Relaxed point defects in Mg15Si (P-6m2)

Each is one defect in a periodic cell, named by the atoms that it adds and removes. Nearby atoms may have rearranged, and its site needn't be the most stable one. Unless it was free, the lattice is the bulk crystal's, which may come from another functional.

One Mg vacancy (Mg44Si3), relaxed in r2SCAN:
47
Lattice="0 0 10.1931 9.425 5.4415 0 -9.425 5.4415 0" pbc="T T T"
Mg 0.012 0.013 0
Mg -4.704 2.725 0
Mg -1.61 2.728 0
Mg 1.583 2.713 0
Mg 4.669 2.739 0
Mg 3.136 5.425 0
Mg -6.321 5.47 0
Mg -3.165 5.455 0
Mg -0.026 5.472 0
Mg 6.282 5.456 0
Mg -1.57 8.153 0
Mg 1.558 8.156 0
Mg -0.011 3.634 2.499
Mg 6.262 3.616 2.527
Mg -6.284 3.652 2.527
Mg 4.698 6.341 2.609
Mg 7.849 6.328 2.603
Mg -4.734 6.361 2.606
Mg 1.586 6.363 2.603
Mg -0.001 9.086 2.609
Mg -3.124 3.652 2.676
Mg -1.583 6.321 2.676
Mg 1.496 0.953 2.798
Mg 3.064 3.669 2.798
Mg -1.325 2.611 5.097
Mg 0.218 5.283 5.097
Mg -6.21 5.396 5.097
Mg 6.295 5.398 5.097
Si -3.171 5.459 5.097
Si 3.234 5.57 5.097
Mg -4.637 8.121 5.097
Mg 4.733 8.148 5.097
Mg -1.549 8.152 5.097
Mg 1.615 8.174 5.097
Si -0.065 10.739 5.097
Mg 1.496 0.953 7.395
Mg 3.064 3.669 7.395
Mg -3.124 3.652 7.517
Mg -1.583 6.321 7.517
Mg 4.698 6.341 7.584
Mg 7.849 6.328 7.59
Mg -4.734 6.361 7.587
Mg 1.586 6.363 7.59
Mg -0.001 9.086 7.584
Mg -0.011 3.634 7.694
Mg 6.262 3.616 7.666
Mg -6.284 3.652 7.666

One Si vacancy (Mg45Si2), relaxed in r2SCAN:
47
Lattice="0 0 10.1931 9.425 5.4415 0 -9.425 5.4415 0" pbc="T T T"
Mg 0 0 0
Mg -4.716 2.723 0
Mg -1.591 2.71 0
Mg 1.591 2.71 0
Mg 4.716 2.723 0
Mg -3.142 5.442 0
Mg 0 5.437 0
Mg 3.142 5.442 0
Mg -6.282 5.464 0
Mg 6.282 5.464 0
Mg -1.551 8.15 0
Mg 1.551 8.15 0
Mg -6.318 3.648 2.54
Mg 0 3.588 2.54
Mg 6.318 3.648 2.54
Mg -1.565 0.904 2.605
Mg 1.565 0.904 2.605
Mg -3.159 3.653 2.606
Mg 3.159 3.653 2.606
Mg -1.584 6.321 2.606
Mg 1.584 6.321 2.606
Mg -4.682 6.351 2.606
Mg 4.682 6.351 2.606
Mg 0 9.075 2.605
Mg -4.739 2.736 5.097
Mg 4.739 2.736 5.097
Mg -1.59 2.782 5.097
Mg 1.59 2.782 5.097
Mg -6.221 5.427 5.097
Si -3.142 5.442 5.097
Mg 0 5.411 5.097
Si 3.142 5.442 5.097
Mg 6.221 5.427 5.097
Mg -1.614 8.116 5.097
Mg 1.614 8.116 5.097
Mg -1.565 0.904 7.588
Mg 1.565 0.904 7.588
Mg -3.159 3.653 7.588
Mg 3.159 3.653 7.588
Mg -1.584 6.321 7.588
Mg 1.584 6.321 7.588
Mg -4.682 6.351 7.588
Mg 4.682 6.351 7.588
Mg 0 9.075 7.588
Mg -6.318 3.648 7.653
Mg 0 3.588 7.653
Mg 6.318 3.648 7.653

One interstitial H atom (HMg45Si3), relaxed in r2SCAN with the lattice free:
49
Lattice="0 0 10.14 9.4565 5.4597 0 -9.4565 5.4597 0" pbc="T T T"
Mg -4.706 2.718 0
Mg -1.592 2.721 0.006
Mg 1.596 2.721 0.006
Mg -9.454 5.459 0.002
Mg -6.3 5.479 0.006
Mg -3.15 5.459 0.001
Mg 0.002 5.482 0
Mg 3.154 5.459 0.001
Mg 6.305 5.479 0.006
Mg -4.746 8.177 0
Mg -1.558 8.177 0.006
Mg 1.562 8.177 0.006
Mg -6.299 3.637 2.517
Mg 0.002 3.643 2.517
Mg -3.153 9.097 2.517
Mg -1.562 0.902 2.629
Mg -3.148 3.664 2.621
Mg 3.153 3.664 2.621
Mg -7.89 6.362 2.629
Mg -4.705 6.355 2.621
Mg -1.596 6.358 2.621
Mg 1.601 6.358 2.621
Mg 4.71 6.355 2.621
Mg 0.002 9.112 2.629
Si -9.454 5.459 4.975
Mg -4.741 2.738 5.067
Mg -1.551 2.752 5.073
Mg 1.555 2.752 5.073
Mg -6.294 5.427 5.073
Mg 0.002 5.442 5.067
Mg 6.298 5.427 5.073
Si -3.15 5.459 5.094
Si 3.154 5.459 5.094
Mg -4.711 8.197 5.067
Mg -1.605 8.197 5.073
Mg 1.61 8.197 5.073
Mg -1.579 0.912 7.508
Mg -3.155 3.668 7.518
Mg 3.159 3.668 7.518
Mg -7.872 6.372 7.508
Mg -4.698 6.358 7.518
Mg -1.597 6.35 7.518
Mg 1.601 6.35 7.518
Mg 4.703 6.358 7.518
Mg 0.002 9.092 7.508
Mg -6.294 3.635 7.629
Mg 0.002 3.648 7.629
Mg -3.158 9.094 7.629
H -9.454 5.459 8.169
